Relaxed structures from a DFT study of an O vacancy holding one H in amorphous In-Ga-Zn oxide (In:Ga:Zn = 2:1:1)

They can include metastable forms and reference structures, such as a clean host or a free molecule. Learned potentials proposed many of the starting structures, and made any amorphous part.

A periodic cell (Ga18HIn36O98Zn18, charge +1), relaxed in r2SCAN:
171
Lattice="12.999 0 0 0 12.999 0 0 0 12.999" pbc="T T T"
O 7.594 7.247 0.011
Zn 0.836 1.099 0.095
In 7.502 9.297 0.055
In 6.594 0.421 0.206
In 10.331 4.664 0.325
O 9.581 9.447 0.351
O 7.885 11.741 0.408
O 0.698 10.262 0.483
In 3.538 2.482 0.672
In 0.543 4.691 0.715
O 8.365 4.865 0.772
O 10.819 12.233 0.823
In 10.577 1.276 0.948
In 6.562 3.639 0.921
In 2.368 11.703 0.881
In 12.986 8.149 1.061
O 4.588 4.311 1.164
O 5.379 1.595 1.39
O 11.813 3.281 1.396
O 12.172 6.161 1.461
Ga 7.979 6.492 1.636
O 8.511 0.981 1.733
O 0.697 12.861 1.655
Zn 3.709 8.049 1.755
Zn 5.507 10.711 1.77
O 1.84 7.714 1.929
In 12.286 11.191 1.857
O 3.866 11.827 2.245
Ga 8.338 12.125 2.199
O 7.511 8.961 2.349
O 9.613 6.889 2.359
In 9.67 9.045 2.41
O 11.787 9.183 2.362
O 1.588 4.82 2.623
O 2.886 2.013 2.704
O 6.582 12.001 2.804
O 7.321 3.735 2.908
O 6.581 6.433 2.861
O 4.764 9.164 2.909
Zn 4.844 0.578 3.02
O 11.041 1.267 3.033
O 9.589 11.161 3.121
Zn 1.393 0.75 3.201
Ga 11.881 2.896 3.224
Ga 1.688 6.564 3.35
In 11.274 6.235 3.389
Ga 6.267 8.214 3.528
In 8.146 1.977 3.561
Ga 2.124 3.409 3.644
Zn 3.745 10.8 3.91
O 11.104 4.293 4.037
O 12.489 11.281 4.009
O 0.506 2.456 4.065
Ga 6.922 5.061 4.109
O 0.1 6.817 4.211
O 6.222 1.391 4.321
O 3.17 6.804 4.367
In 10.826 12.701 4.414
O 8.672 0.139 4.64
O 9.877 8.762 4.56
O 1.941 12.79 4.692
O 4.53 12.338 4.85
O 2.565 9.705 4.885
Zn 11.554 9.71 4.932
H 2.805 3.86 5.029
Zn 8.939 10.462 4.982
In 6.596 12.35 5.029
O 9.157 2.773 5.225
O 5.519 4.443 5.157
Zn 3.87 5.34 5.343
O 8.165 5.765 5.301
O 5.827 7.762 5.269
O 7.107 10.325 5.34
In 1.113 11.063 5.474
Zn 5.603 2.596 5.679
O 10.926 6.396 5.773
Zn 9.223 7.412 5.778
In 3.74 8.264 5.912
O 10.461 11.191 5.916
Ga 3.237 0.152 5.994
Zn 0.113 1.952 6.01
In 10.223 4.378 5.999
Ga 12.68 7.018 6.006
O 11.777 0.563 6.08
O 12.73 8.839 6.183
In 8.603 1.263 6.483
Zn 6.75 6.544 6.537
O 4.348 1.469 6.79
Ga 6.752 9.523 6.945
O 1.662 1.324 6.965
O 11.989 3.32 7.052
O 0.75 6.091 7.129
O 3.753 6.299 7.073
O 2.723 11.773 7.138
O 7.168 12.755 7.081
O 6.979 2.435 7.16
O 7.991 8.091 7.253
O 4.98 9.335 7.307
O 0.067 11.355 7.297
Ga 11.32 12.136 7.339
O 9.113 4.463 7.769
O 2.393 8.821 7.779
Zn 0.539 9.477 7.825
O 9.883 0.496 7.885
Zn 2.995 2.279 8.017
O 6.335 5.385 7.978
Zn 11.314 1.898 8.238
Ga 7.379 3.905 8.156
In 5.822 0.906 8.373
In 0.088 4.61 8.45
In 2.26 6.877 8.495
In 3.657 10.436 8.528
In 1.286 12.823 8.455
In 4.462 4.827 8.584
O 7.356 10.357 8.57
O 2.511 4.04 8.68
O 10.412 10.963 8.654
In 8.6 12.08 8.776
O 12.266 0.274 9.045
O 5.21 2.877 9.148
O 11.272 5.415 9.175
O 4.809 12.141 9.214
In 8.389 8.688 9.408
Ga 9.687 4.495 9.553
O 12.986 9.206 9.604
O 2.567 1.185 9.726
O 7.359 0.409 9.824
O 10.387 2.711 9.791
Ga 11.318 9.865 9.798
O 0.299 3.1 9.88
O 7.886 3.637 9.933
O 0.83 6.244 9.874
Zn 5.326 7.6 9.936
O 2.014 11.388 9.855
O 3.937 6.317 9.993
O 10.314 8.357 10.081
O 7.158 7.267 10.232
O 4.867 9.467 10.283
In 6.234 11.167 10.556
In 2.188 3.077 10.698
Ga 11.61 12.827 10.705
In 11.514 6.692 10.754
In 8.661 1.831 10.863
Zn 5.886 3.243 10.933
In 3.467 12.681 10.954
O 9.765 12.915 10.954
O 8.07 10.215 11.083
O 9.463 5.586 11.184
O 2.423 8.475 11.158
O 11.772 11.031 11.229
In 11.847 2.929 11.299
In 1.038 10.066 11.284
Ga 1.477 6.954 11.443
Ga 7.681 6.063 11.582
O 3.957 3.379 11.691
O 5.38 12.593 11.801
O 6.207 4.986 11.896
O 12.265 0.988 12.004
O 12.844 7.762 12.018
Ga 4.058 9.185 12.01
O 12.003 4.877 12.075
O 3.049 10.786 12.177
O 7.051 2.25 12.264
In 9.705 11.23 12.311
O 9.992 2.641 12.477
In 4.191 5.521 12.465
O 2.053 5.627 12.523
O 2.709 0.55 12.776
O 1.424 2.939 12.884
O 4.304 7.577 12.998
O 5.569 9.991 12.969

A periodic cell (Ga18HIn36O98Zn18, charge +1), relaxed in HSE06:
171
Lattice="12.999 0 0 0 12.999 0 0 0 12.999" pbc="T T T"
O 7.629 7.238 0.019
In 7.497 9.279 0.046
Zn 0.846 1.099 0.09
In 6.568 0.428 0.158
In 10.266 4.555 0.283
O 9.539 9.489 0.362
O 0.715 10.281 0.447
O 7.882 11.81 0.409
In 3.529 2.482 0.66
In 0.533 4.707 0.701
O 8.357 4.843 0.824
O 10.84 12.245 0.813
In 6.554 3.63 0.945
In 2.389 11.716 0.862
In 10.559 1.264 0.993
In 0.01 8.17 1.034
O 4.592 4.297 1.139
O 5.368 1.572 1.371
O 11.764 3.289 1.413
O 12.252 6.202 1.474
Ga 8.008 6.495 1.649
Zn 3.708 8.039 1.744
O 0.727 12.85 1.65
O 8.534 1.003 1.79
Zn 5.519 10.679 1.783
In 12.307 11.204 1.84
O 1.838 7.764 1.952
O 3.868 11.796 2.236
Ga 8.322 12.151 2.206
O 11.781 9.219 2.275
O 9.635 6.909 2.37
O 7.517 8.949 2.356
In 9.68 9.062 2.408
O 2.822 2.064 2.646
O 1.569 4.856 2.616
O 6.576 11.998 2.82
O 7.287 3.713 2.928
O 6.599 6.426 2.858
O 4.769 9.143 2.91
Zn 4.936 0.496 2.991
O 11.09 1.241 3.045
O 9.573 11.176 3.114
Zn 1.403 0.769 3.2
Ga 11.868 2.895 3.234
In 11.298 6.208 3.345
Ga 1.658 6.596 3.35
Ga 6.269 8.197 3.524
In 8.134 1.98 3.595
Ga 2.095 3.438 3.619
Zn 3.752 10.785 3.913
O 11.1 4.298 4.043
O 12.486 11.27 4.006
O 0.495 2.476 4.071
Ga 6.906 5.058 4.112
O 0.071 6.83 4.218
O 6.227 1.371 4.333
O 3.132 6.816 4.383
In 10.828 12.694 4.424
O 9.884 8.776 4.554
O 8.676 0.139 4.664
O 1.973 12.793 4.678
O 2.568 9.72 4.919
O 4.554 12.31 4.863
H 2.79 3.847 5.012
Zn 11.549 9.72 4.99
Zn 8.943 10.47 4.964
O 5.501 4.438 5.148
In 6.607 12.35 5.064
O 9.178 2.76 5.227
Zn 3.854 5.345 5.328
O 8.149 5.766 5.297
O 5.821 7.761 5.265
O 7.12 10.342 5.369
In 1.115 11.09 5.455
Zn 5.598 2.592 5.677
O 10.909 6.374 5.801
Zn 9.229 7.41 5.761
In 3.743 8.263 5.915
O 10.46 11.2 5.924
Ga 3.261 0.132 5.99
Zn 0.102 1.965 6.017
In 10.211 4.376 6.003
Ga 12.653 7 6.013
O 11.775 0.56 6.082
O 12.7 8.809 6.225
In 8.612 1.265 6.491
Zn 6.759 6.546 6.546
O 4.35 1.457 6.797
O 1.646 1.305 6.96
Ga 6.757 9.524 6.955
O 6.989 2.429 7.144
O 11.975 3.329 7.071
O 0.736 6.065 7.12
O 3.762 6.292 7.066
O 2.729 11.775 7.141
O 7.178 12.764 7.097
O 7.99 8.098 7.258
O 4.986 9.33 7.309
O 0.079 11.352 7.272
Ga 11.331 12.139 7.344
O 9.11 4.421 7.774
O 2.407 8.807 7.794
Zn 0.554 9.473 7.826
O 9.882 0.501 7.886
Zn 2.971 2.267 7.989
O 6.345 5.372 7.982
Zn 11.314 1.893 8.248
Ga 7.364 3.878 8.178
In 5.835 0.911 8.374
In 1.288 12.814 8.443
In 0.036 4.646 8.466
In 2.27 6.849 8.458
In 3.663 10.441 8.511
In 4.482 4.827 8.591
O 7.37 10.362 8.576
O 2.568 4.018 8.68
O 10.414 10.973 8.66
In 8.607 12.088 8.774
O 12.271 0.253 9.037
O 5.294 2.897 9.146
O 11.245 5.442 9.219
O 4.82 12.138 9.198
In 8.388 8.701 9.408
Ga 9.684 4.474 9.552
O 12.994 9.265 9.617
O 2.57 1.183 9.719
O 7.374 0.42 9.815
O 10.411 2.712 9.815
O 0.868 6.236 9.838
Ga 11.313 9.873 9.812
O 2.03 11.399 9.846
O 0.311 3.148 9.878
O 7.917 3.622 9.943
Zn 5.319 7.611 9.921
O 3.943 6.322 9.971
O 10.3 8.369 10.085
O 7.156 7.295 10.236
O 4.855 9.471 10.283
In 6.226 11.152 10.537
In 2.198 3.075 10.673
Ga 11.603 12.817 10.698
In 11.417 6.683 10.824
In 8.671 1.818 10.86
In 3.471 12.684 10.934
Zn 5.894 3.253 10.954
O 9.762 12.916 10.95
O 8.048 10.223 11.093
O 9.435 5.573 11.203
O 2.401 8.48 11.211
O 11.731 11.033 11.242
In 11.882 2.906 11.302
In 1.064 10.088 11.272
Ga 1.451 6.95 11.414
Ga 7.657 6.083 11.575
O 3.943 3.38 11.688
O 5.381 12.584 11.764
O 6.196 5.004 11.891
O 12.307 0.977 11.958
O 12.808 7.714 12.007
Ga 4.056 9.186 12.01
O 11.951 4.845 12.1
O 3.069 10.8 12.167
O 7.064 2.259 12.28
In 9.687 11.255 12.323
O 10 2.571 12.475
In 4.178 5.519 12.463
O 2.044 5.648 12.519
O 2.721 0.557 12.758
O 1.396 2.954 12.859
O 4.312 7.57 12.988
O 5.579 9.976 12.976

A periodic cell (Ga18HIn36O98Zn18, charge -1), relaxed in r2SCAN:
171
Lattice="12.999 0 0 0 12.999 0 0 0 12.999" pbc="T T T"
O 4.307 7.588 0.031
In 7.513 9.33 0.044
O 5.582 10.013 0.013
In 6.61 0.459 0.192
Zn 0.856 1.129 0.153
In 10.348 4.725 0.344
O 9.586 9.49 0.374
O 7.893 11.777 0.416
O 0.715 10.326 0.518
In 3.507 2.587 0.634
In 0.547 4.72 0.697
In 6.552 3.724 0.848
O 8.408 4.885 0.893
In 2.43 11.76 0.94
O 10.815 12.266 0.876
In 10.57 1.321 0.97
O 4.569 4.398 1.097
In 12.968 8.181 1.083
O 5.388 1.687 1.302
O 11.843 3.297 1.385
O 12.107 6.176 1.438
Ga 8.011 6.559 1.632
O 0.771 12.909 1.741
O 8.502 1.014 1.755
Zn 3.708 7.964 1.82
Zn 5.527 10.771 1.789
O 1.812 7.693 1.914
In 12.329 11.267 1.895
Ga 8.368 12.153 2.203
O 9.622 6.956 2.405
O 7.539 8.999 2.352
In 9.697 9.099 2.437
O 11.809 9.257 2.381
O 3.908 11.921 2.364
O 1.531 4.78 2.579
O 2.948 2.04 2.692
O 6.593 6.501 2.844
O 6.628 12.009 2.821
Zn 4.669 0.826 2.92
O 7.152 3.711 2.878
O 4.78 9.178 2.887
O 11.127 1.27 3.023
Ga 11.972 2.91 3.212
O 9.605 11.206 3.167
Zn 1.47 0.819 3.317
Ga 1.706 6.503 3.327
In 11.283 6.22 3.4
Ga 6.296 8.271 3.538
In 7.943 1.97 3.561
Ga 2.308 3.529 3.795
Zn 3.786 10.678 3.922
O 11.124 4.272 4.035
Ga 6.902 5.09 4.05
O 0.572 2.473 4.086
O 12.531 11.34 4.057
O 0.123 6.828 4.207
O 3.276 6.79 4.21
O 5.965 1.352 4.34
In 10.8 12.753 4.42
O 8.607 0.202 4.628
O 9.924 8.799 4.58
O 2.169 12.755 4.717
O 2.533 9.639 4.925
Zn 11.59 9.768 4.958
Zn 8.966 10.46 5.045
In 6.602 12.322 5.004
O 9.052 2.819 5.142
O 5.575 4.599 5.203
Zn 3.637 5.071 5.223
O 8.199 5.783 5.218
O 5.888 7.887 5.32
O 4.683 11.719 5.277
O 7.153 10.291 5.374
In 1.156 11.098 5.509
Zn 5.446 2.693 5.721
O 10.915 6.394 5.731
Zn 9.23 7.431 5.764
In 3.71 8.147 5.898
O 10.46 11.253 5.933
Zn 0.044 2.046 5.991
In 10.142 4.393 5.966
Ga 12.663 7.025 5.997
Ga 3.474 12.865 6.043
O 11.733 0.621 6.078
O 12.689 8.839 6.23
In 8.588 1.346 6.481
Zn 6.724 6.412 6.454
O 4.348 1.273 6.819
H 3.975 3.647 6.829
O 3.601 6.271 6.92
Ga 6.697 9.347 6.877
O 11.897 3.365 7.049
O 1.477 1.432 7.072
O 6.913 2.456 7.1
O 0.683 6.089 7.146
O 7.185 12.793 7.053
O 8.031 8.024 7.242
O 2.66 11.712 7.235
O 0.056 11.398 7.299
Ga 11.327 12.2 7.362
O 5.027 8.957 7.605
Zn 2.915 2.482 7.69
O 9.03 4.392 7.745
O 2.361 8.816 7.824
Zn 0.529 9.514 7.845
O 9.851 0.547 7.889
O 6.318 5.443 8.023
Ga 7.254 3.877 8.209
Zn 11.311 1.933 8.267
In 5.799 0.911 8.382
In 4.385 4.792 8.388
In 0.047 4.596 8.467
In 2.221 6.832 8.483
O 7.323 10.314 8.506
In 1.301 12.903 8.497
In 3.643 10.376 8.594
In 8.534 12.053 8.624
O 10.393 11.01 8.66
O 2.359 4.136 8.764
O 12.236 0.279 9.064
O 5.351 2.938 9.134
O 11.217 5.43 9.141
O 4.808 12.111 9.2
In 8.391 8.697 9.369
Ga 9.643 4.503 9.522
Zn 5.284 7.739 9.478
O 12.983 9.3 9.637
O 2.635 1.203 9.708
O 7.372 0.369 9.798
O 10.374 2.733 9.813
O 3.951 6.365 9.821
Ga 11.302 9.92 9.813
O 0.225 3.051 9.878
O 0.717 6.34 9.882
O 1.994 11.44 9.923
O 7.894 3.651 9.95
O 10.317 8.391 10.057
O 7.066 7.371 10.194
O 4.844 9.515 10.326
In 6.251 11.183 10.531
In 2.173 3.056 10.63
In 11.507 6.714 10.718
Ga 11.601 12.872 10.741
In 8.66 1.836 10.847
Zn 5.883 3.29 10.934
In 3.477 12.702 10.969
O 9.78 0 11.062
O 9.418 5.644 11.146
O 8.084 10.243 11.073
O 2.411 8.515 11.202
In 11.826 2.945 11.339
In 1.044 10.118 11.336
O 11.729 11.071 11.261
Ga 1.425 7.014 11.44
Ga 7.638 6.166 11.493
O 3.947 3.431 11.639
O 5.402 12.611 11.791
O 6.233 5.029 11.906
O 12.8 7.817 12.04
Ga 4.08 9.186 12.038
O 12.287 1.005 12.051
O 11.99 4.917 12.054
O 7.069 2.279 12.24
O 3.082 10.807 12.247
In 9.712 11.271 12.329
In 4.178 5.581 12.365
O 9.986 2.692 12.505
O 2.036 5.666 12.472
O 2.731 0.581 12.8
O 1.421 2.965 12.834
O 7.639 7.278 12.986

A periodic cell (Ga18HIn36O98Zn18, charge -1), relaxed in HSE06:
171
Lattice="12.999 0 0 0 12.999 0 0 0 12.999" pbc="T T T"
O 5.599 9.997 0.003
In 6.594 0.467 0.141
Zn 0.861 1.111 0.133
O 4.278 7.568 0.132
In 7.521 9.328 0.052
In 10.417 4.668 0.44
O 9.562 9.535 0.394
O 7.884 11.84 0.439
O 0.707 10.329 0.476
In 3.528 2.543 0.65
In 0.554 4.702 0.665
O 8.458 4.896 0.846
In 6.595 3.708 0.853
In 2.431 11.747 0.915
O 10.841 12.283 0.88
In 10.558 1.315 1.018
In 12.918 8.156 1.032
O 4.611 4.338 1.16
O 5.403 1.654 1.296
O 11.854 3.256 1.412
O 12.056 6.115 1.434
Ga 8.056 6.552 1.603
O 0.786 12.882 1.729
O 8.527 1.041 1.819
Zn 5.524 10.758 1.793
O 1.729 7.652 1.86
In 12.34 11.256 1.883
Zn 3.669 7.877 1.979
Ga 8.327 12.19 2.237
O 11.79 9.259 2.303
O 3.893 11.91 2.335
O 9.623 6.984 2.438
O 7.54 9.044 2.353
In 9.693 9.126 2.447
O 1.494 4.754 2.547
O 2.963 2.02 2.692
O 6.629 6.511 2.798
Zn 4.725 0.784 2.925
O 7.241 3.734 2.855
O 4.784 9.202 2.901
O 6.595 12.032 2.852
O 11.159 1.253 3.053
Ga 11.997 2.893 3.24
O 9.58 11.232 3.168
Zn 1.485 0.804 3.301
Ga 1.65 6.477 3.278
In 11.268 6.202 3.407
Ga 6.301 8.271 3.497
In 7.954 1.991 3.605
Ga 2.316 3.521 3.762
Zn 3.791 10.726 3.93
O 11.132 4.258 4.039
Ga 6.928 5.112 4.016
O 3.301 6.848 3.997
O 0.597 2.464 4.102
O 12.513 11.3 4.058
O 0.104 6.806 4.206
O 5.989 1.394 4.359
In 10.802 12.745 4.434
O 9.908 8.826 4.588
O 8.6 0.207 4.661
O 2.13 12.737 4.723
O 2.552 9.652 4.928
Zn 11.557 9.781 5.047
Zn 8.939 10.489 5.021
In 6.584 12.361 5.045
O 5.587 4.62 5.136
Zn 3.672 5.121 5.091
O 9.078 2.81 5.179
O 8.198 5.803 5.201
O 4.646 11.84 5.242
O 5.886 7.882 5.265
O 7.136 10.345 5.423
In 1.148 11.085 5.507
Zn 5.432 2.727 5.747
O 10.908 6.378 5.725
Zn 9.226 7.434 5.757
In 3.758 8.168 5.812
O 10.44 11.263 5.946
Zn 0.083 2.008 6.018
In 10.182 4.372 5.983
Ga 12.654 7.002 5.998
O 11.74 0.607 6.087
Ga 3.406 12.914 6.074
O 12.678 8.807 6.262
Zn 6.725 6.437 6.422
In 8.574 1.344 6.502
H 4.019 3.646 6.782
O 3.564 6.307 6.766
O 4.346 1.272 6.865
Ga 6.721 9.402 6.921
O 1.534 1.346 7.056
O 6.918 2.473 7.11
O 11.932 3.348 7.069
O 0.682 6.052 7.12
O 7.183 12.807 7.089
O 8.027 8.056 7.245
O 2.652 11.697 7.241
O 0.042 11.38 7.288
Ga 11.316 12.201 7.371
O 5.03 8.995 7.559
O 9.044 4.407 7.738
Zn 2.936 2.372 7.846
O 2.354 8.843 7.841
O 9.846 0.552 7.891
Zn 0.521 9.509 7.872
O 6.309 5.443 7.976
Ga 7.265 3.902 8.195
Zn 11.296 1.928 8.273
In 4.368 4.787 8.266
In 5.811 0.924 8.403
In 2.227 6.849 8.391
In 0.077 4.597 8.49
O 7.338 10.33 8.548
In 1.281 12.864 8.506
In 3.654 10.373 8.574
O 2.38 4.08 8.747
O 10.38 11.031 8.679
In 8.532 12.085 8.68
O 12.232 0.271 9.071
O 5.311 2.938 9.135
O 11.244 5.418 9.147
O 4.818 12.088 9.208
Zn 5.277 7.729 9.45
In 8.39 8.698 9.382
Ga 9.645 4.52 9.509
O 3.926 6.381 9.631
O 2.624 1.212 9.723
O 12.98 9.363 9.678
O 7.383 0.432 9.799
O 10.364 2.748 9.82
O 0.753 6.348 9.82
Ga 11.285 9.939 9.842
O 0.253 3.092 9.93
O 7.881 3.667 9.938
O 2.003 11.455 9.939
O 10.315 8.396 10.034
O 7.055 7.384 10.187
O 4.815 9.477 10.338
In 6.21 11.116 10.554
In 2.197 3.084 10.659
In 11.447 6.69 10.726
Ga 11.577 12.87 10.745
In 8.657 1.868 10.854
Zn 5.866 3.34 10.92
In 3.482 12.699 10.955
O 9.759 0.027 11.069
O 9.396 5.688 11.061
O 8.065 10.255 11.098
In 11.812 2.926 11.334
O 2.404 8.482 11.267
In 1.097 10.113 11.337
O 11.652 11.083 11.285
Ga 1.419 6.974 11.398
Ga 7.632 6.176 11.483
O 3.951 3.441 11.69
O 5.401 12.595 11.765
O 6.22 5.056 11.939
O 12.307 1.002 12.017
O 12.773 7.72 12.021
O 11.97 4.878 12.065
Ga 4.077 9.142 12.082
O 7.068 2.298 12.244
O 3.102 10.784 12.248
O 2.043 5.623 12.427
In 9.691 11.312 12.359
O 10.001 2.67 12.535
In 4.18 5.56 12.521
O 2.739 0.559 12.782
O 1.452 2.946 12.865
O 7.676 7.29 12.973

A periodic cell (Ga18HIn36O98Zn18, charge +1), relaxed in r2SCAN:
171
Lattice="12.999 0 0 0 12.999 0 0 0 12.999" pbc="T T T"
O 5.505 9.989 0.018
Zn 0.81 1.121 0.114
In 6.532 0.417 0.246
O 9.558 9.454 0.271
O 7.847 11.704 0.36
In 10.234 4.77 0.508
O 8.196 5.024 0.546
O 0.699 10.303 0.464
In 3.486 2.573 0.782
In 0.536 4.712 0.791
In 10.54 1.301 0.91
In 6.551 3.68 0.854
In 2.362 11.734 0.876
O 10.774 12.242 0.856
O 4.604 4.38 1.146
In 0.097 8.2 1.064
O 5.325 1.62 1.41
O 11.744 3.383 1.436
Ga 7.889 6.677 1.53
O 12.367 6.274 1.577
O 8.467 0.928 1.667
Zn 3.794 8.089 1.692
O 0.698 12.9 1.688
Zn 5.45 10.75 1.779
In 12.295 11.228 1.843
O 1.939 7.782 1.972
O 9.705 6.693 2.054
Ga 8.363 12.076 2.137
O 7.617 8.698 2.29
In 9.743 8.984 2.292
O 11.818 9.209 2.315
O 3.841 11.845 2.257
O 1.628 4.796 2.655
O 7.522 3.73 2.772
O 6.572 6.386 2.831
O 6.631 11.925 2.785
O 2.948 2.103 2.895
O 4.826 9.141 2.917
O 10.933 1.325 3.022
Zn 4.692 0.749 3.1
O 9.579 11.084 3.08
Zn 1.399 0.853 3.221
Ga 11.849 2.927 3.243
Ga 1.695 6.557 3.319
In 11.29 6.305 3.4
In 8.2 1.94 3.505
Ga 6.295 8.169 3.53
Zn 3.716 10.853 3.933
Ga 2.146 3.537 3.962
Ga 7.138 5.036 3.983
O 12.486 11.268 3.998
O 0.455 2.458 4.077
O 11.104 4.356 4.052
O 0.109 6.882 4.218
O 6.254 1.425 4.281
O 9.951 8.632 4.44
In 10.819 12.682 4.37
O 8.688 0.133 4.606
H 4.822 4.814 4.619
O 3.016 6.662 4.572
O 1.943 12.77 4.652
O 4.532 12.409 4.827
O 2.597 9.698 4.893
Zn 11.579 9.676 4.885
Zn 8.957 10.36 4.895
In 6.608 12.338 4.947
O 5.634 4.449 5.002
O 9.132 2.812 5.198
O 8.24 5.757 5.256
O 5.881 7.777 5.285
O 7.125 10.3 5.282
In 1.124 11.054 5.466
Zn 5.573 2.579 5.655
Zn 9.293 7.41 5.825
Zn 2.513 5.211 5.852
O 10.968 6.392 5.862
In 3.737 8.166 5.885
O 10.44 11.14 5.863
Ga 3.197 0.182 5.979
O 11.749 0.548 6.036
Zn 0.085 1.953 6.011
In 10.257 4.373 6.014
Ga 12.723 7.013 6.016
O 12.713 8.832 6.21
In 8.592 1.289 6.437
Zn 6.77 6.481 6.472
O 4.32 1.496 6.766
Ga 6.721 9.431 6.847
O 1.642 1.308 6.957
O 0.873 5.984 7.016
O 7.15 12.773 7.008
O 6.95 2.45 7.124
O 11.993 3.314 7.098
O 2.709 11.78 7.109
O 3.622 6.248 7.155
O 8.014 8.053 7.201
O 4.956 9.267 7.285
O 0.042 11.38 7.277
Ga 11.287 12.132 7.281
O 9.864 0.512 7.849
O 9.098 4.478 7.756
O 2.364 8.862 7.773
Zn 0.515 9.514 7.829
O 6.276 5.326 7.876
Zn 2.968 2.273 8.029
Ga 7.369 3.904 8.14
In 5.804 0.917 8.328
Zn 11.292 1.912 8.29
In 0.124 4.617 8.499
O 7.324 10.32 8.47
In 3.664 10.45 8.478
In 1.258 12.819 8.451
In 4.419 4.815 8.584
In 2.309 7.003 8.642
O 10.389 10.996 8.617
In 8.545 12.05 8.622
O 2.452 4.013 8.716
O 12.26 0.32 9.077
O 5.134 2.846 9.135
O 11.296 5.417 9.199
O 4.781 12.17 9.169
In 8.363 8.686 9.365
Ga 9.673 4.522 9.532
O 12.952 9.265 9.603
O 2.518 1.181 9.732
O 7.347 0.348 9.77
O 10.355 2.736 9.824
O 0.805 6.284 9.842
Ga 11.287 9.924 9.793
O 2.016 11.392 9.831
O 7.843 3.609 9.906
Zn 5.333 7.626 9.937
O 0.245 3.165 10.017
O 3.957 6.313 10.019
O 7.149 7.229 10.127
O 10.289 8.41 10.065
O 4.873 9.502 10.264
In 6.245 11.249 10.47
Ga 11.591 12.921 10.737
In 2.149 3.042 10.753
In 11.405 6.72 10.799
In 8.616 1.841 10.868
Zn 5.814 3.214 10.917
O 9.758 0.011 11.035
O 8.052 10.26 11.005
In 3.444 12.691 10.952
O 9.408 5.652 11.072
O 2.397 8.458 11.067
O 11.733 11.103 11.218
In 1.034 10.081 11.259
In 11.742 3.057 11.387
Ga 1.402 6.968 11.452
Ga 7.636 6.05 11.557
O 3.91 3.361 11.729
O 6.125 4.995 11.77
O 5.361 12.592 11.788
O 12.808 7.817 12.014
Ga 4.042 9.209 11.968
O 12.194 1.083 12.079
O 6.99 2.229 12.245
O 11.879 4.997 12.196
O 3.015 10.785 12.162
In 9.703 11.265 12.278
In 4.15 5.534 12.4
O 9.904 2.741 12.538
O 2.003 5.638 12.509
O 2.673 0.565 12.771
O 7.462 7.351 12.876
O 4.263 7.589 12.922
O 1.42 2.958 12.992
In 7.467 9.39 12.961
